Relaxed structures from a DFT study of the reaction H* + H* → H2(g) (recombinative desorption; both atoms leave one Ge atom) with both atoms from the first of two neighbouring top atoms that aren't dimerised (GeH-H and GeH-H) on H-covered Ge(001)-2×1

They can include metastable forms and reference structures, such as a clean host or a free molecule. Learned potentials proposed many of the starting structures, and made any amorphous part.

A slab (Ge112H50), relaxed in r2SCAN+rVV10 with the first 64 atoms held:
162
Lattice="16.001 0 0 0 16.001 0 0 0 25" pbc="T T F"
H 2 0.829 6
H 6 0.829 6
H 10.001 0.829 6
H 14.001 0.829 6
H 2 3.171 6
H 6 3.171 6
H 10.001 3.171 6
H 14.001 3.171 6
H 2 4.829 6
H 6 4.829 6
H 10.001 4.829 6
H 14.001 4.829 6
H 2 7.171 6
H 6 7.171 6
H 10.001 7.171 6
H 14.001 7.171 6
H 2 8.83 6
H 6 8.83 6
H 10.001 8.83 6
H 14.001 8.83 6
H 2 11.172 6
H 6 11.172 6
H 10.001 11.172 6
H 14.001 11.172 6
H 2 12.83 6
H 6 12.83 6
H 10.001 12.83 6
H 14.001 12.83 6
H 2 15.172 6
H 6 15.172 6
H 10.001 15.172 6
H 14.001 15.172 6
Ge 2 2 7
Ge 6 2 7
Ge 10.001 2 7
Ge 14.001 2 7
Ge 2 6 7
Ge 6 6 7
Ge 10.001 6 7
Ge 14.001 6 7
Ge 2 10.001 7
Ge 6 10.001 7
Ge 10.001 10.001 7
Ge 14.001 10.001 7
Ge 2 14.001 7
Ge 6 14.001 7
Ge 10.001 14.001 7
Ge 14.001 14.001 7
Ge 0 2 8.414
Ge 4 2 8.414
Ge 8.001 2 8.414
Ge 12.001 2 8.414
Ge 0 6 8.414
Ge 4 6 8.414
Ge 8.001 6 8.414
Ge 12.001 6 8.414
Ge 0 10.001 8.414
Ge 4 10.001 8.414
Ge 8.001 10.001 8.414
Ge 12.001 10.001 8.414
Ge 0 14.001 8.414
Ge 4 14.001 8.414
Ge 8.001 14.001 8.414
Ge 12.001 14.001 8.414
Ge 4.033 0 9.823
Ge 7.968 0 9.822
Ge 12.033 0 9.822
Ge 15.969 0 9.823
Ge 4.025 3.996 9.813
Ge 7.982 4.005 9.832
Ge 12.019 4.005 9.832
Ge 15.976 3.996 9.813
Ge 4.03 8 9.82
Ge 7.962 8.001 9.823
Ge 12.038 8 9.823
Ge 15.971 8.001 9.821
Ge 4.025 12.005 9.813
Ge 7.982 11.996 9.832
Ge 12.019 11.996 9.832
Ge 15.976 12.005 9.813
Ge 2 0 11.148
Ge 10 0 11.146
Ge 2 3.998 11.146
Ge 2 8 11.147
Ge 10 8.001 11.141
Ge 2 12.002 11.146
Ge 10 4.039 11.201
Ge 10.001 11.962 11.201
Ge 6.001 0 11.323
Ge 14 0 11.322
Ge 5.991 3.985 11.296
Ge 14.009 3.984 11.296
Ge 5.994 8.001 11.321
Ge 14.006 8 11.321
Ge 5.991 12.017 11.296
Ge 14.01 12.016 11.296
Ge 2 2 12.51
Ge 10.001 2.003 12.515
Ge 1.999 5.998 12.508
Ge 2 10.002 12.508
Ge 2 14.001 12.51
Ge 10 13.999 12.514
Ge 10.001 6.067 12.582
Ge 10 9.934 12.582
Ge 5.986 5.97 12.748
Ge 14.015 5.969 12.748
Ge 5.985 10.032 12.748
Ge 14.015 10.031 12.748
Ge 6 2.001 12.781
Ge 14.001 2.001 12.781
Ge 5.999 14 12.781
Ge 14.001 14 12.781
Ge 0.118 2.001 14.07
Ge 3.882 2.001 14.07
Ge 8.119 2.001 14.073
Ge 11.882 2 14.073
Ge 0.115 5.996 14.061
Ge 3.885 5.996 14.06
Ge 8.064 5.996 14.077
Ge 11.937 5.995 14.076
Ge 0.115 10.005 14.06
Ge 3.885 10.005 14.061
Ge 8.063 10.006 14.076
Ge 11.936 10.006 14.077
Ge 0.118 14 14.07
Ge 3.881 14 14.071
Ge 8.119 14.001 14.073
Ge 11.881 14 14.073
Ge 0.752 0 15.33
Ge 3.248 0 15.33
Ge 8.753 0 15.336
Ge 11.248 0 15.337
Ge 0.752 4.002 15.329
Ge 3.247 4.002 15.328
Ge 8.751 4.005 15.335
Ge 11.251 4.004 15.334
Ge 0.751 8 15.314
Ge 3.248 8 15.314
Ge 0.752 11.998 15.328
Ge 3.247 11.998 15.329
Ge 8.75 11.997 15.334
Ge 11.25 11.997 15.335
Ge 7.875 8.001 15.446
Ge 12.127 8 15.447
H 6.458 8.002 16.045
H 13.545 8 16.042
H 8.86 8.002 16.618
H 11.144 7.999 16.62
H 0.216 -0.001 16.772
H 3.783 0.001 16.773
H 8.217 0 16.778
H 11.784 0 16.779
H 0.215 4.004 16.77
H 3.785 4.005 16.77
H 8.223 3.998 16.78
H 11.779 3.998 16.779
H 0.224 8 16.759
H 3.776 8.001 16.759
H 0.214 11.995 16.769
H 3.784 11.997 16.771
H 8.222 12.003 16.779
H 11.778 12.004 16.78
